Relaxed structures from a DFT study of GaMe3 adsorbed on a free monolayer of MoS2, with one top S in 16 missing

They can include metastable forms and reference structures, such as a clean host or a free molecule. Learned potentials proposed many of the starting structures, and made any amorphous part.

A slab (C3GaH9Mo16S31), relaxed in r2SCAN+rVV10 with the first atom held:
60
Lattice="12.6927 0 0 -6.3464 10.9922 0 0 0 24" pbc="T T F"
S 1.587 0.916 5.052
S 4.77 6.424 5.049
S 3.167 9.201 5.048
S 6.333 9.176 4.999
S 4.749 0.935 5.098
S 7.917 0.938 5.101
S 11.076 0.918 5.061
S -0.016 3.678 5.075
S 3.169 3.676 5.087
S 6.334 3.679 5.101
S 9.494 3.675 5.095
S -1.605 6.43 5.077
S 1.573 6.431 5.072
S 7.896 6.424 5.054
S -3.196 9.2 5.052
S -0.015 9.189 5.089
Mo -0.009 1.821 6.612
Mo 3.154 1.839 6.641
Mo -1.606 4.595 6.634
Mo 1.577 4.596 6.629
Mo 4.752 4.608 6.643
Mo 7.912 4.608 6.648
Mo -3.216 7.362 6.609
Mo -0.014 7.351 6.631
Mo 3.186 7.36 6.602
Mo 6.33 7.401 6.569
Mo -4.823 10.065 6.569
Mo -1.613 10.095 6.643
Mo 1.585 10.095 6.642
Mo 4.795 10.059 6.567
Mo 9.507 1.841 6.652
Mo 6.331 1.85 6.657
S 1.533 0.863 8.16
S 4.734 0.928 8.207
S 7.921 0.927 8.207
S 11.142 0.857 8.163
S -0.011 3.666 8.17
S 3.154 3.684 8.195
S 6.33 3.694 8.209
S 9.509 3.686 8.204
S -1.619 6.442 8.173
S 1.593 6.441 8.169
S 4.782 6.505 8.161
S 7.877 6.509 8.165
S -3.272 9.175 8.163
S -0.014 9.173 8.196
S 3.242 9.169 8.157
H 5.693 9.049 9.91
H -5.505 9.858 10.412
C 6.142 9.688 10.673
H 0.714 2.129 10.848
Ga 11.487 0.374 10.936
H 2.691 10.472 10.852
H 9.054 1.238 11.09
H -0.843 2.93 11.136
C 9.56 0.304 11.338
C -0.248 2.041 11.354
H 6.117 9.128 11.613
H 9.46 0.161 12.42
H -0.05 2.04 12.432

A slab (C3GaH9Mo16S31), relaxed in r2SCAN+rVV10 with the first atom held:
60
Lattice="12.6927 0 0 -6.3464 10.9922 0 0 0 24" pbc="T T F"
S 1.587 0.916 5.052
S 11.074 0.917 5.039
S 4.765 6.424 5.045
S 7.891 6.425 5.04
S -3.198 9.201 5.04
S 3.163 9.199 5.041
S 6.329 9.176 4.989
S 4.743 0.938 5.092
S 7.911 0.936 5.087
S -0.016 3.679 5.066
S 3.167 3.674 5.086
S 6.327 3.68 5.091
S 9.491 3.678 5.077
S -1.605 6.432 5.063
S 1.573 6.43 5.067
S -0.017 9.19 5.079
Mo -0.022 1.821 6.601
Mo 3.154 1.841 6.644
Mo 9.506 1.84 6.63
Mo 6.33 1.851 6.648
Mo -1.609 4.596 6.619
Mo 1.574 4.595 6.625
Mo 4.749 4.609 6.639
Mo 7.909 4.608 6.633
Mo -3.217 7.361 6.594
Mo -0.017 7.351 6.622
Mo 3.184 7.362 6.599
Mo 6.33 7.401 6.56
Mo -4.826 10.059 6.559
Mo -1.615 10.096 6.633
Mo 1.581 10.095 6.632
Mo 4.79 10.066 6.556
S 11.127 0.863 8.148
S -3.273 9.171 8.149
S 1.518 0.857 8.154
S 4.74 0.927 8.198
S 7.927 0.928 8.196
S -0.021 3.665 8.16
S 3.152 3.686 8.195
S 6.331 3.694 8.2
S 9.507 3.684 8.185
S -1.624 6.441 8.16
S 1.588 6.442 8.164
S 4.784 6.509 8.155
S 7.878 6.506 8.152
S -0.017 9.174 8.186
S 3.241 9.176 8.151
H 7.08 8.972 10.032
H 5.53 9.804 10.269
C 6.535 9.668 10.673
H -0.812 2.092 10.819
Ga 1.147 0.38 10.933
H -2.733 10.535 10.863
H 3.555 1.305 11.061
H 0.722 2.923 11.143
C 3.074 0.365 11.334
C 0.142 2.021 11.344
H 6.435 9.191 11.654
H 3.183 0.249 12.418
H -0.078 2.007 12.417

The free adsorbate (C3GaH9), relaxed in r2SCAN+rVV10:
13
C3GaH9
Ga -0.002 -0.004 -0.002
C -1.952 -0.016 0.193
H -2.424 0.377 -0.712
H -2.251 0.646 1.01
H -2.358 -1.009 0.389
C 1.023 -1.661 0.21
H 1.002 -1.968 1.259
H 2.066 -1.556 -0.088
H 0.573 -2.475 -0.362
C 0.928 1.674 -0.405
H 1.343 1.626 -1.416
H 0.279 2.547 -0.348
H 1.773 1.819 0.271
